Relaxed point defects in Sr6SnO8 (Fm-3m)

Each is one defect in a periodic cell, named by the atoms that it adds and removes. Nearby atoms may have rearranged, and its site needn't be the most stable one. Unless it was free, the lattice is the bulk crystal's, which may come from another functional.

One O vacancy (O31Sn4Sr24, charge +1, atomic moments summing to 0.4 μB), relaxed in r2SCAN:
59
Lattice="0 10.1348 0 -10.1348 0 0 0 0 10.1348" pbc="T T T"
O -2.167 0.001 0.001
Sn -0.101 0.001 0.001
O -10.1 2.124 0.001
Sr -2.542 2.552 0.001
Sr -7.611 2.662 0.001
O -5.08 2.937 0.001
O -7.218 5.069 0.001
Sn -5.049 5.069 0.001
O -2.924 5.069 0.001
O -5.08 7.2 0.001
Sr -7.613 7.474 0.001
Sr -2.541 7.585 0.001
O -10.099 8.014 0.001
O -10.099 0.001 2.124
O -5.072 5.069 2.127
O -7.6 2.518 2.517
Sr -5.062 2.529 2.529
O -2.53 2.529 2.53
Sr -0.003 2.546 2.545
Sr -2.536 5.068 2.543
O -7.599 7.619 2.518
Sr -5.061 7.608 2.529
O -2.529 7.607 2.529
Sr -0.002 7.591 2.546
Sr -2.541 0 2.552
Sr -7.586 5.069 2.568
Sr -7.613 0.002 2.663
O -5.08 0.001 2.935
O -10.12 5.068 2.935
O -7.217 0.001 5.068
Sn -5.048 0.001 5.068
O -2.923 0.001 5.067
O -5.072 2.126 5.068
Sr -2.535 2.544 5.068
Sr -7.587 2.567 5.069
O -10.12 2.936 5.068
O -7.981 5.068 5.068
O -2.128 5.069 5.068
Sn 0 5.069 5.069
O -10.121 7.201 5.068
Sr -7.586 7.569 5.068
Sr -2.536 7.593 5.069
O -5.072 8.012 5.068
O -5.08 0.001 7.2
O -10.121 5.069 7.202
Sr -7.611 0.001 7.475
Sr -2.542 0 7.584
O -7.599 2.518 7.62
Sr -5.061 2.531 7.606
O -2.529 2.529 7.607
Sr -0.003 2.546 7.591
Sr -7.587 5.069 7.569
Sr -2.535 5.067 7.593
O -7.599 7.62 7.619
Sr -5.061 7.607 7.607
O -2.528 7.606 7.607
Sr -0.002 7.592 7.59
O -10.099 0.001 8.012
O -5.073 5.069 8.01

One Sr vacancy (O32Sn4Sr23, charge -2), relaxed in r2SCAN:
59
Lattice="0 10.1348 0 -10.1348 0 0 0 0 10.1348" pbc="T T T"
Sn -5.064 5.052 0.012
Sr -7.595 7.603 0.018
Sr -2.535 7.606 0.018
Sr -7.725 2.547 0.082
Sr -2.409 2.549 0.083
O -5.064 5.09 2.12
O -10.134 9.982 2.053
Sr -7.726 0.084 2.545
Sr -2.408 0.084 2.547
O -7.46 2.532 2.53
Sr -5.065 2.534 2.532
O -2.671 2.533 2.532
Sr -7.724 4.981 2.518
Sr -2.406 4.981 2.517
O -7.6 7.6 2.534
Sr -5.066 7.601 2.533
O -2.535 7.601 2.533
Sr 0 7.601 2.532
O -5.069 10.111 2.944
O -10.132 5.219 3.011
Sr -7.722 2.518 4.979
Sr -2.406 2.52 4.981
Sr -7.597 7.597 5.048
Sr -2.537 7.599 5.047
Sn -5.065 0.011 5.052
O -5.064 2.119 5.089
Sn -10.132 5.084 5.085
O -7.978 5.083 5.084
O -2.152 5.085 5.083
O 0.001 7.249 5.109
O -5.067 7.995 5.079
O -7.22 10.125 5.072
O -2.911 10.127 5.076
O -10.131 3.012 5.218
O -10.134 5.11 7.25
O -5.065 10.122 7.205
Sr -7.595 0.017 7.6
Sr -2.535 0.017 7.604
O -7.599 2.532 7.598
Sr -5.065 2.534 7.599
O -2.532 2.532 7.599
Sr 0.001 2.534 7.601
Sr -7.596 5.048 7.597
Sr -2.537 5.045 7.595
Sr -10.134 7.601 7.599
O -7.587 7.6 7.601
Sr -5.067 7.601 7.6
O -2.546 7.6 7.6
O -10.132 10.092 7.95
O -5.066 5.08 7.995
O -10.133 2.054 9.982
O -5.066 2.945 10.109
O -7.219 5.074 10.125
O -2.91 5.077 10.124
O -5.064 7.203 10.121
O -10.131 7.951 10.09
Sn -10.131 10.116 10.115
O -7.977 10.116 10.113
O -2.151 10.118 10.116

One Sr vacancy (O32Sn4Sr23, charge -1, atomic moments summing to 0.8 μB), loosely relaxed in r2SCAN:
59
Lattice="0 10.1348 0 -10.1348 0 0 0 0 10.1348" pbc="T T T"
Sr -7.684 2.554 0.05
Sn -5.06 5.045 0.018
O -2.91 5.062 0.001
Sr -7.588 7.603 0.017
Sr -2.541 7.594 0.008
Sr -2.437 2.542 0.051
O -5.059 5.079 2.134
O -0.009 9.996 2.06
Sr -7.702 0.046 2.543
Sr -2.443 0.049 2.547
O -7.448 2.533 2.527
Sr -5.061 2.536 2.533
O -2.677 2.528 2.537
Sr -7.689 5.011 2.513
Sr -2.43 5.014 2.522
O -7.606 7.598 2.54
Sr -5.069 7.602 2.531
O -2.532 7.599 2.532
Sr -0.002 7.601 2.532
O -5.072 10.124 2.929
O -10.122 5.206 3.004
Sn -5.066 0.019 5.045
Sr -7.696 2.529 5.015
Sr -2.451 2.517 5.017
O -7.217 0.008 5.063
O -5.074 2.134 5.077
Sn -10.134 5.098 5.094
O -7.995 5.084 5.076
O -2.137 5.076 5.079
O -10.131 7.239 5.099
Sr -7.59 7.612 5.062
Sr -2.542 7.599 5.054
O -5.067 8.009 5.072
O -2.917 10.132 5.066
O -0.01 3.003 5.207
O -10.133 5.099 7.236
O -5.069 10.128 7.192
Sr -2.545 0.016 7.597
Sr -10.133 2.535 7.6
O -7.603 2.52 7.598
Sr -5.063 2.536 7.598
O -2.527 2.539 7.602
Sr -7.589 5.044 7.598
Sr -2.543 5.062 7.604
O -7.59 7.591 7.605
Sr -5.065 7.601 7.599
O -2.541 7.606 7.599
Sr 0.001 7.601 7.598
Sr -7.591 10.131 7.592
O -5.065 5.075 8.006
O 0.001 10.103 7.962
O -10.122 2.063 9.992
O -5.06 2.929 10.121
O -7.21 5.07 10.13
O -5.064 7.19 10.124
O -10.132 7.962 10.098
Sn -10.133 10.103 10.105
O -7.994 10.126 10.119
O -2.137 10.121 10.12

One Sn vacancy (O32Sn3Sr24, charge -4), relaxed in r2SCAN:
59
Lattice="0 10.1348 0 -10.1348 0 0 0 0 10.1348" pbc="T T T"
O -7.419 0 0.001
Sr -7.67 2.466 -0.001
Sr -2.465 2.464 0
O 0 2.718 0.001
O -5.067 2.97 0.001
O -7.165 5.068 0.001
Sn -5.068 5.067 -0.001
O -2.97 5.066 0.001
O -5.068 7.165 0
O -0.001 7.417 0.001
O -2.721 10.133 0.002
O -5.067 5.067 2.17
Sr -7.67 -0.001 2.466
Sr -2.465 0.002 2.465
O -7.592 2.544 2.544
Sr -5.07 2.488 2.489
O -2.547 2.546 2.544
Sr -0.003 2.465 2.466
Sr -7.646 5.067 2.49
Sr -2.488 5.07 2.489
O -7.591 7.59 2.544
Sr -5.069 7.647 2.488
O -2.547 7.592 2.542
Sr -0.002 7.668 2.466
O 0 -0.001 2.722
O -5.067 0 2.97
O 0 5.067 2.97
O -7.164 0 5.068
Sn -5.068 -0.001 5.068
O -2.971 -0.001 5.069
O -5.069 2.17 5.068
Sr -7.65 2.486 5.067
Sr -2.488 2.487 5.067
O -0.001 2.97 5.068
O -7.965 5.067 5.068
O -2.172 5.067 5.068
Sn -0.001 5.067 5.068
O 0 7.164 5.068
Sr -7.648 7.648 5.065
Sr -2.486 7.648 5.064
O -5.067 7.963 5.067
O -5.068 -0.001 7.166
O -0.001 5.067 7.166
O 0 -0.001 7.411
O -7.592 2.542 7.59
Sr -5.07 2.487 7.648
O -2.547 2.544 7.59
Sr -7.649 5.064 7.648
Sr -2.489 5.068 7.646
O -7.592 7.588 7.588
Sr -5.07 7.645 7.646
O -2.547 7.591 7.587
Sr -2.465 0 7.672
Sr -0.002 2.465 7.671
Sr -0.002 7.669 7.671
Sr -7.67 10.133 7.671
O -5.069 5.067 7.964
Sr -7.67 7.669 10.133
Sr -2.465 7.669 10.132

One Sn vacancy (O32Sn3Sr24, charge -3, atomic moments summing to 0.8 μB), relaxed in r2SCAN:
59
Lattice="0 10.1348 0 -10.1348 0 0 0 0 10.1348" pbc="T T T"
O -7.436 -0.001 0.001
O -2.702 0 -0.001
Sr -7.65 2.484 0.002
Sr -2.488 2.485 0.001
O -0.002 2.696 0.001
O -5.069 2.964 0
O -7.171 5.067 0
Sn -5.068 5.067 0
O -2.965 5.067 0
O -5.068 7.17 0
Sr -7.648 7.65 0.001
O -5.068 5.067 2.163
Sr -7.647 -0.001 2.484
Sr -2.489 0.002 2.484
O -7.594 2.54 2.543
Sr -5.068 2.501 2.501
O -2.542 2.543 2.542
Sr -0.001 2.489 2.487
Sr -7.635 5.067 2.501
Sr -2.502 5.07 2.5
O -7.593 7.593 2.542
Sr -5.067 7.634 2.5
O -2.541 7.596 2.54
Sr 0 7.646 2.486
O 0 0.001 2.704
O -5.068 -0.001 2.964
O -0.001 5.067 2.964
O -7.171 0 5.068
Sn -5.068 -0.001 5.068
O -2.966 -0.001 5.067
O -5.069 2.163 5.067
Sr -7.636 2.499 5.07
Sr -2.502 2.5 5.069
O -0.002 2.964 5.068
O -7.972 5.067 5.067
O -2.165 5.067 5.067
Sn -0.001 5.067 5.068
O -0.001 7.169 5.067
Sr -7.635 7.634 5.068
Sr -2.501 7.634 5.066
O -5.068 7.97 5.067
O -5.069 -0.001 7.171
O -0.001 5.067 7.171
O -0.002 10.133 7.431
Sr -2.49 0 7.65
O -7.595 2.539 7.596
Sr -5.069 2.5 7.634
O -2.542 2.541 7.594
Sr -0.002 2.487 7.649
Sr -7.635 5.065 7.634
Sr -2.502 5.067 7.633
O -7.594 7.592 7.594
Sr -5.068 7.633 7.633
O -2.542 7.594 7.593
Sr -0.001 7.646 7.647
Sr -7.648 10.133 7.65
O -5.069 5.067 7.971
O 0 7.439 10.133
Sr -2.487 7.65 10.134

One interstitial O atom (O33Sn4Sr24, charge -2), loosely relaxed in r2SCAN:
61
Lattice="0 10.1348 0 -10.1348 0 0 0 0 10.1348" pbc="T T T"
Sr -2.564 2.531 0.002
Sr -7.584 2.553 0.012
Sr -7.606 7.568 0.001
O -4.98 5.157 1.893
O -0.016 10.121 2.125
Sr -2.569 0.008 2.533
O -7.646 2.485 2.48
O -2.525 2.534 2.529
Sr -2.586 5.059 2.537
Sr -10.119 7.568 2.53
O -7.592 7.609 2.528
Sr -5.067 7.551 2.538
O -2.533 7.596 2.518
Sr -7.586 0.019 2.555
Sr -10.113 2.554 2.556
Sr -5.09 2.719 2.716
Sr -7.419 5.04 2.718
O -0.063 5.074 2.934
O -5.065 10.074 2.933
O -5.809 4.325 4.311
Sr -7.413 2.724 5.035
Sr -2.584 2.537 5.054
O -0.062 2.934 5.075
O -2.173 5.073 5.071
Sn -0.097 5.082 5.081
O -0.075 7.269 5.069
Sr -7.602 7.55 5.054
Sr -2.553 7.585 5.055
O -5.066 7.96 5.072
Sn -5.051 10.036 5.08
O -7.199 10.072 5.073
O -2.865 10.064 5.072
O -4.981 1.898 5.159
O -8.236 5.154 5.16
O -0.074 5.068 7.267
O -5.064 10.061 7.267
Sr -7.604 0.011 7.566
Sr -10.124 2.528 7.568
O -7.597 2.537 7.603
Sr -5.073 2.533 7.558
O -2.537 2.522 7.591
Sr -7.602 5.061 7.559
Sr -2.551 5.059 7.584
O -7.612 7.599 7.591
Sr -5.075 7.583 7.584
O -2.535 7.6 7.596
Sr -0.004 7.591 7.594
Sr -2.538 10.132 7.597
O -5.064 5.07 7.96
O -0.006 10.125 7.991
Sn -5.052 5.081 10.033
Sn 0 0.002 10.133
O -0.013 2.126 10.122
O -5.061 2.932 10.076
O -7.2 5.074 10.077
O -2.864 5.069 10.06
O -5.066 7.27 10.061
Sr -2.542 7.592 10.127
O -0.007 7.996 10.127
O -8.009 10.12 10.12
O -2.141 10.127 10.13

One interstitial O atom (O33Sn4Sr24, charge -1, atomic moments summing to 0.9 μB), loosely relaxed in r2SCAN:
61
Lattice="0 10.1348 0 -10.1348 0 0 0 0 10.1348" pbc="T T T"
Sr -7.605 2.523 -0.001
Sr -2.534 2.538 0.003
Sr -7.595 7.595 0
Sn -0.007 10.127 0.006
O -5.016 5.114 1.932
O -0.012 10.117 2.136
O -7.631 2.514 2.504
O -2.544 2.531 2.532
O -7.609 7.601 2.528
O -2.549 7.589 2.527
Sr -0.008 7.569 2.533
Sr -2.561 10.132 2.531
Sr -7.595 0.008 2.56
Sr -0.005 2.534 2.558
Sr -5.084 2.62 2.613
Sr -7.511 5.061 2.612
Sr -2.595 5.056 2.569
Sr -5.083 7.533 2.571
O -0.021 5.06 2.941
O -5.07 10.11 2.94
O -5.513 4.623 4.093
Sr -7.474 2.656 5.031
O -5.041 2.012 5.142
Sr -2.579 2.539 5.065
O -0.018 2.917 5.074
O -8.122 5.091 5.143
O -2.135 5.064 5.08
Sn -0.042 5.061 5.082
O -0.031 7.222 5.075
Sr -7.594 7.552 5.062
Sr -2.543 7.591 5.064
O -5.069 7.998 5.08
O -7.216 10.114 5.076
Sn -5.073 10.092 5.081
O -2.912 10.103 5.074
O -0.047 5.059 7.246
O -5.075 10.087 7.245
Sr -7.62 0.007 7.573
Sr -10.133 2.515 7.572
O -7.6 2.539 7.585
Sr -5.071 2.495 7.618
O -2.538 2.517 7.597
Sr -7.64 5.067 7.619
Sr -2.549 5.053 7.585
O -7.616 7.599 7.595
Sr -5.08 7.585 7.587
O -2.543 7.591 7.595
Sr -0.014 7.592 7.602
Sr -2.542 10.12 7.602
O -5.089 5.045 7.948
O -0.015 10.12 8.001
Sn -5.072 5.061 10.041
O -0.008 2.122 10.13
O -5.071 2.914 10.113
O -7.218 5.059 10.113
O -2.912 5.061 10.078
O -5.072 7.22 10.079
Sr -2.549 7.585 10.129
O -0.008 7.989 10.134
O -8.012 10.122 10.132
O -2.145 10.125 10.133

One interstitial Sr atom (O32Sn4Sr25, charge +2), loosely relaxed in r2SCAN:
61
Lattice="0 10.1348 0 -10.1348 0 0 0 0 10.1348" pbc="T T T"
O -0.024 10.113 2.109
O -5.087 5.049 2.416
O -7.623 2.503 2.508
Sr -5.08 2.467 2.464
O -2.539 2.506 2.502
Sr -0.012 2.498 2.497
Sr -7.671 5.047 2.462
Sr -2.511 5.048 2.457
O -7.629 7.59 2.507
Sr -5.087 7.626 2.456
O -2.546 7.589 2.503
Sr -0.019 7.595 2.493
Sr -7.64 10.114 2.495
Sr -2.54 10.114 2.495
O -0.024 5.048 2.97
O -5.088 10.114 2.972
O -5.085 2.434 5.043
Sr -2.512 2.453 5.045
O -0.022 2.973 5.047
Sr -5.099 5.038 5.038
O -2.403 5.047 5.049
Sn -0.07 5.048 5.046
O -7.699 5.05 5.043
O -0.023 7.125 5.045
Sr -7.679 7.625 5.049
Sr -2.501 7.632 5.04
O -5.086 7.73 5.048
O -7.158 10.115 5.044
Sn -5.083 10.073 5.049
O -3.007 10.109 5.047
Sr -7.668 2.468 5.052
O -0.02 5.047 7.122
O -5.086 10.11 7.124
O -7.633 2.504 7.593
Sr -5.092 2.457 7.619
O -2.549 2.51 7.586
Sr -0.024 2.495 7.597
Sr -7.673 5.044 7.619
Sr -2.5 5.048 7.637
O -7.628 7.586 7.59
Sr -5.09 7.629 7.633
O -2.547 7.59 7.583
Sr -0.019 7.596 7.597
Sr -7.639 10.113 7.592
Sr -2.536 10.12 7.599
O -5.082 5.048 7.72
O -0.022 10.111 7.966
O -0.023 2.11 10.113
Sr -7.64 2.499 10.118
Sr -2.539 2.495 10.11
O -5.088 2.973 10.109
O -7.16 5.047 10.108
Sn -5.084 5.05 10.082
O -3.007 5.048 10.114
O -5.086 7.127 10.112
Sr -7.64 7.594 10.117
Sr -2.536 7.597 10.111
O -0.022 7.968 10.11
O -8.025 10.112 10.11
O -2.168 10.112 10.113
Sn -0.029 10.107 10.105

One interstitial Sn atom (O32Sn5Sr24, charge +4), loosely relaxed in r2SCAN:
61
Lattice="0 10.1348 0 -10.1348 0 0 0 0 10.1348" pbc="T T T"
O -5.062 3.016 0.002
O -3.017 5.063 0.004
O -10.131 10.132 2.136
Sr -7.605 5.068 2.428
Sr -5.064 7.609 2.417
Sr -2.506 0.006 2.507
Sr -10.132 2.503 2.504
O -7.591 2.533 2.539
Sr -5.068 2.515 2.5
Sr -2.529 5.078 2.492
Sr -10.129 7.627 2.479
O -7.601 7.6 2.525
O -2.526 7.599 2.531
Sr -7.623 10.131 2.488
O -2.54 2.551 2.554
O -5.102 5.115 2.903
O -10.103 5.067 3.045
O -5.066 10.094 3.037
Sn -5.118 5.113 4.933
Sr -7.574 2.47 5.066
Sr -2.555 2.531 5.068
O -10.099 3.045 5.064
O -5.11 3.066 5.11
Sn -9.938 5.064 5.063
O -7.295 5.124 5.086
O -3.073 5.136 5.12
O -10.11 7.083 5.059
O -5.097 7.434 5.071
Sr -2.465 7.594 5.06
Sr -7.664 7.659 5.059
Sn -5.064 9.844 5.057
O -7.085 10.105 5.06
O -3.043 10.093 5.064
O -10.099 5.063 7.08
O -5.062 10.091 7.077
Sr -2.496 -0.001 7.624
O -7.603 2.521 7.591
Sr -5.071 2.481 7.6
O -2.536 2.534 7.581
Sr -0.002 2.491 7.624
Sr -2.488 5.07 7.612
Sr -10.127 7.63 7.638
O -7.597 7.596 7.595
O -2.519 7.6 7.589
Sr -7.623 10.127 7.633
Sr -7.625 5.057 7.653
O -5.069 5.07 7.75
Sr -5.056 7.629 7.661
O -10.127 10.128 7.984
Sn -5.058 5.057 9.864
Sn 0 0.002 10.129
O -10.129 2.137 10.131
Sr -7.614 2.502 10.129
Sr -2.51 2.51 10.131
O -7.103 5.064 10.121
O -5.063 7.104 10.118
Sr -7.625 7.626 10.126
Sr -2.5 7.617 10.124
O -10.129 7.995 10.126
O -7.994 10.131 10.128
O -2.135 10.131 10.133

One interstitial Sn atom (O32Sn5Sr24, charge +2), loosely relaxed in r2SCAN:
61
Lattice="0 10.1348 0 -10.1348 0 0 0 0 10.1348" pbc="T T T"
O -5.09 2.964 0.014
O -7.169 5.045 0.012
O -3.021 5.043 0.015
O -5.094 7.112 0.013
O -0.027 10.111 2.104
O -7.627 2.501 2.504
Sr -5.087 2.477 2.471
O -2.539 2.504 2.509
Sr -0.01 2.496 2.491
Sr -7.662 5.038 2.469
Sr -2.542 5.033 2.482
O -7.62 7.589 2.515
Sr -5.088 7.598 2.478
O -2.549 7.574 2.519
Sr -0.015 7.598 2.492
Sr -7.643 10.118 2.49
Sr -2.54 10.109 2.494
O -5.109 5.03 2.78
O -5.091 0.017 2.96
O -10.121 5.047 2.961
Sn -5.207 4.925 4.926
O -7.17 0.015 5.041
O -3.02 0.016 5.041
Sr -7.663 2.475 5.043
Sr -2.54 2.483 5.04
O -5.108 2.777 5.026
O -10.121 2.963 5.043
O -7.353 5.03 5.024
O -2.2 5.031 5.03
Sn -0.164 5.036 5.035
O -10.121 7.112 5.037
Sr -7.656 7.597 5.048
Sr -2.559 7.578 5.045
O -5.105 7.936 5.029
Sn -5.096 9.972 5.033
O -5.093 0.016 7.109
O -10.118 5.041 7.109
O -7.624 2.511 7.592
Sr -5.093 2.483 7.594
O -2.553 2.518 7.58
Sr -0.02 2.496 7.594
Sr -7.651 5.043 7.591
Sr -2.557 5.045 7.575
O -7.614 7.582 7.587
Sr -5.087 7.576 7.573
O -2.555 7.578 7.577
Sr -0.017 7.588 7.586
Sr -7.64 10.116 7.593
Sr -2.546 10.116 7.589
O -5.103 5.032 7.934
O -0.027 10.108 7.96
Sn -5.095 5.037 9.97
O -0.025 2.105 10.108
Sr -7.641 2.494 10.121
Sr -2.538 2.498 10.114
Sr -7.641 7.596 10.121
Sr -2.547 7.591 10.114
O -0.029 7.964 10.104
O -8.031 10.11 10.107
O -2.173 10.109 10.107
Sn -0.034 10.102 10.1

One interstitial Sn atom (O32Sn5Sr24, charge +3, atomic moments summing to 0.8 μB), loosely relaxed in r2SCAN:
61
Lattice="0 10.1348 0 -10.1348 0 0 0 0 10.1348" pbc="T T T"
O -5.093 2.99 0.003
O -7.143 5.041 0.004
O -0.025 10.108 2.107
Sr -2.53 5.051 2.443
Sr -5.088 7.6 2.445
O -7.611 2.524 2.523
Sr -5.083 2.484 2.482
O -2.552 2.519 2.519
Sr -0.015 2.488 2.486
Sr -7.647 5.054 2.484
O -7.619 7.586 2.515
O -2.553 7.586 2.51
Sr -0.019 7.598 2.482
Sr -7.647 10.122 2.486
Sr -2.536 10.12 2.482
O -5.056 5.076 2.911
O -5.093 0.004 2.987
O -10.128 5.042 2.987
O -7.144 0.005 5.04
O -10.129 2.99 5.04
Sn -5.181 4.956 4.954
O -2.333 5.026 5.026
Sn -0.26 5.041 5.037
O -0.017 7.094 5.038
Sr -7.689 7.602 5.047
Sr -2.533 7.598 5.042
O -5.106 7.803 5.026
Sn -5.092 9.876 5.039
O -3.039 10.114 5.038
Sr -2.532 2.441 5.052
Sr -7.649 2.485 5.051
O -5.056 2.911 5.075
O -7.224 5.078 5.077
O -0.018 5.039 7.089
O -5.094 10.115 7.091
Sr -5.084 2.444 7.599
O -7.617 2.517 7.583
O -2.55 2.516 7.586
Sr -0.016 2.483 7.597
Sr -7.69 5.049 7.602
Sr -2.534 5.048 7.598
O -7.623 7.584 7.582
Sr -5.091 7.598 7.598
O -2.56 7.578 7.572
Sr -0.025 7.595 7.596
Sr -7.65 10.118 7.597
Sr -2.538 10.114 7.596
O -5.107 5.027 7.801
O -0.027 10.106 7.962
Sn -5.092 5.042 9.875
O -0.025 2.108 10.107
Sr -7.647 2.488 10.12
Sr -2.535 2.483 10.12
O -3.039 5.04 10.116
O -5.093 7.095 10.115
Sr -7.649 7.598 10.116
Sr -2.536 7.595 10.108
O -0.026 7.965 10.106
O -8.025 10.109 10.107
O -2.17 10.106 10.106
Sn -0.029 10.105 10.103

O in place of one Sr atom (O33Sn4Sr23, charge -2), loosely relaxed in r2SCAN:
60
Lattice="0 10.1348 0 -10.1348 0 0 0 0 10.1348" pbc="T T T"
Sr -7.723 2.549 0.045
Sr -2.419 2.551 0.044
O -0.009 9.988 1.997
O -5.068 5.109 2.067
Sr -0.002 7.62 2.444
Sr -7.775 0.12 2.541
Sr -2.385 0.117 2.53
Sr -5.057 2.535 2.497
O -7.463 2.563 2.496
O -2.658 2.565 2.496
Sr -7.703 5.003 2.467
Sr -2.438 5.009 2.474
O -7.601 7.621 2.479
Sr -5.066 7.642 2.472
O -2.535 7.622 2.476
O -5.071 10.133 2.882
O 0 5.238 2.962
Sr -7.745 2.499 4.945
Sr -2.387 2.483 4.942
Sn -5.064 0.029 4.996
O -5.072 2.14 5.048
O -8.029 5.129 5.02
O -2.107 5.121 5.022
Sn -0.002 5.281 5.009
O 0.001 7.369 5.037
Sr -7.573 7.642 4.991
Sr -2.561 7.635 4.987
O -5.068 7.994 5.026
O -7.177 10.129 5.032
O -2.952 10.122 5.034
O -10.119 1.601 5.093
O -0.01 3.11 5.277
O -10.133 5.147 7.115
O -5.067 10.118 7.162
Sr -7.6 0.023 7.542
Sr -2.533 0.027 7.548
Sr 0 2.432 7.55
Sr -7.607 5.055 7.549
Sr -2.526 5.057 7.545
O -7.591 7.61 7.546
O -2.547 7.611 7.543
O -7.599 2.544 7.563
Sr -5.062 2.533 7.554
O -2.53 2.546 7.561
Sr -5.069 7.59 7.551
Sr -0.003 7.63 7.569
O -5.068 5.076 7.938
O 0.001 10.07 7.971
O -0.004 2.063 9.949
O -5.072 2.958 10.069
O -7.223 5.08 10.075
Sn -5.065 5.062 10.091
O -2.909 5.081 10.076
O -5.066 7.209 10.07
Sr -7.588 7.618 10.099
Sr -2.541 7.614 10.095
O -10.132 7.933 10.051
O -7.979 10.126 10.082
O -2.163 10.126 10.082
Sn -0.004 10.115 10.081

O in place of one Sr atom (O33Sn4Sr23, charge -4), loosely relaxed in r2SCAN:
60
Lattice="0 10.1348 0 -10.1348 0 0 0 0 10.1348" pbc="T T T"
Sr -7.654 2.512 0.069
Sr -2.487 2.509 0.076
O -0.009 9.716 1.737
O -5.072 5.122 2.09
Sr -0.003 7.475 2.414
O -7.471 2.565 2.5
O -2.653 2.565 2.502
O -7.619 7.613 2.495
O -2.515 7.596 2.494
Sr -5.063 7.742 2.454
Sr -5.061 2.456 2.606
Sr -7.655 4.995 2.552
Sr -2.485 4.989 2.552
Sr -8.145 0.186 2.724
Sr -2.012 0.179 2.728
O -5.022 0 2.925
O -0.003 5.151 2.992
O -10.119 0.841 4.22
Sr -8.163 2.333 4.873
Sr -2.033 2.343 4.892
Sn -5.051 0.049 5.01
O -0.003 7.327 4.996
Sr -7.576 7.658 4.985
Sr -2.562 7.652 4.985
O -5.069 7.983 5.032
O -5.004 2.134 5.061
O -7.989 5.186 5.056
O -2.163 5.188 5.058
Sn -0.007 5.257 5.08
O -7.132 10.117 5.078
O -2.97 10.096 5.098
O -0.022 3.329 5.479
O -5.067 0.025 7.212
O -0.001 5.31 7.312
Sr -7.574 0.08 7.537
Sr -2.56 0.076 7.545
Sr -5.066 2.608 7.456
Sr -7.621 5.089 7.539
Sr -2.515 5.086 7.545
O -7.577 7.658 7.54
O -2.562 7.651 7.548
Sr -0.004 7.72 7.48
O -7.622 2.571 7.586
O -2.516 2.571 7.602
Sr -5.069 7.634 7.558
Sr -0.004 2.647 7.72
O -0.001 0.066 7.877
O -5.069 5.122 7.956
O -10.133 7.88 9.892
Sn -0.002 10.117 9.946
O -7.982 0.003 10.013
O -2.156 0.002 10.012
O -0.002 2.071 10.049
O -5.072 2.975 10.078
O -7.216 5.094 10.105
Sn -5.07 5.082 10.115
O -2.924 5.093 10.106
O -5.068 7.242 10.077
Sr -7.622 7.654 10.112
Sr -2.511 7.653 10.117

O in place of one Sr atom (O33Sn4Sr23, charge -1, atomic moments summing to 0.9 μB), loosely relaxed in r2SCAN:
60
Lattice="0 10.1348 0 -10.1348 0 0 0 0 10.1348" pbc="T T T"
Sr -7.726 2.561 0.056
Sr -2.414 2.562 0.054
O -0.002 10.003 1.995
O -5.067 5.109 2.084
Sr -5.066 2.52 2.44
Sr 0 7.637 2.439
Sr -7.763 0.127 2.546
Sr -2.377 0.121 2.544
O -7.452 2.571 2.509
O -2.681 2.566 2.509
Sr -7.694 5.015 2.47
Sr -2.439 5.009 2.471
O -7.61 7.627 2.506
Sr -5.068 7.646 2.48
O -2.526 7.623 2.504
O -5.069 0.004 2.908
O -10.133 5.244 2.997
O -10.103 1.459 4.775
O -7.176 0.001 5.05
Sn -5.067 0.023 5.015
Sr -7.588 2.513 4.961
Sr -2.556 2.511 4.96
O -0.012 2.794 5.026
O -8.061 5.089 5.04
O -2.072 5.085 5.04
Sn -10.134 5.359 5.024
Sr -7.56 7.647 5.009
Sr -2.572 7.647 5.007
O -5.066 7.997 5.04
O -2.957 0.002 5.05
O -5.071 2.163 5.057
O -10.133 7.409 5.062
O 0.001 5.039 7.081
O -5.068 -0.001 7.173
O -7.623 2.548 7.543
O -2.516 2.547 7.542
Sr -7.595 0.026 7.566
Sr -2.541 0.024 7.569
Sr -5.07 2.522 7.61
Sr -0.002 2.5 7.583
Sr -7.578 5.063 7.572
Sr -2.556 5.063 7.571
O -7.6 7.606 7.56
Sr -5.068 7.614 7.565
O -2.536 7.605 7.558
Sr -0.001 7.633 7.59
O -0.001 10.098 7.924
O -5.067 5.081 7.952
O -0.002 2.09 9.905
O 0 7.963 10.049
O -7.993 0.012 10.084
O -2.146 0.013 10.086
Sn -0.002 0.001 10.069
O -5.069 2.961 10.07
O -7.225 5.086 10.083
Sn -5.067 5.071 10.114
O -2.909 5.087 10.082
O -5.067 7.213 10.074
Sr -7.582 7.635 10.125
Sr -2.552 7.635 10.122

O in place of one Sr atom (O33Sn4Sr23, charge -3, atomic moments summing to 0.9 μB), loosely relaxed in r2SCAN:
60
Lattice="0 10.1348 0 -10.1348 0 0 0 0 10.1348" pbc="T T T"
Sr -7.678 2.546 0.057
Sr -2.453 2.544 0.056
O -10.131 9.846 1.89
O -5.067 5.133 2.091
Sr -5.076 2.516 2.549
O -7.457 2.578 2.484
O -2.688 2.58 2.485
Sr -7.68 5.006 2.518
Sr -2.451 5.01 2.517
Sr 0.001 7.545 2.469
O -7.608 7.625 2.5
O -2.525 7.629 2.502
Sr -5.066 7.707 2.477
Sr -7.915 0.161 2.622
Sr -2.21 0.166 2.624
O -5.066 0.014 2.913
O 0.001 5.192 2.993
O -10.132 0.966 4.078
Sr -7.923 2.438 4.898
Sr -2.217 2.441 4.901
Sn -5.069 0.049 5.013
O -5.063 2.148 5.049
O -0.002 7.283 5.049
Sr -7.587 7.636 5.006
Sr -2.55 7.636 5.007
O -5.069 8.001 5.042
O -7.982 5.129 5.06
O -2.155 5.13 5.061
Sn -0.001 5.17 5.075
O -7.168 10.123 5.076
O -2.968 10.123 5.076
O -0.002 3.17 5.353
O -5.068 0.02 7.198
O -0.001 5.21 7.267
Sr -5.07 2.585 7.491
Sr -10.132 7.661 7.538
Sr -7.584 0.056 7.562
Sr -2.55 0.056 7.562
O -7.612 2.562 7.572
O -2.527 2.562 7.572
Sr -7.605 5.077 7.554
Sr -2.532 5.078 7.557
O -7.579 7.635 7.562
Sr -5.064 7.63 7.568
O -2.551 7.636 7.563
Sr -0.002 2.598 7.657
O 0 0.016 7.915
O -5.069 5.115 7.963
O -10.133 2.072 10.009
O -0.002 7.932 9.989
Sn -10.133 10.125 10.026
O -7.98 0.004 10.066
O -2.151 0.002 10.067
O -5.066 2.974 10.065
O -7.218 5.102 10.096
Sn -5.067 5.077 10.122
O -2.917 5.1 10.097
O -5.07 7.235 10.083
Sr -7.606 7.642 10.12
Sr -2.533 7.641 10.121
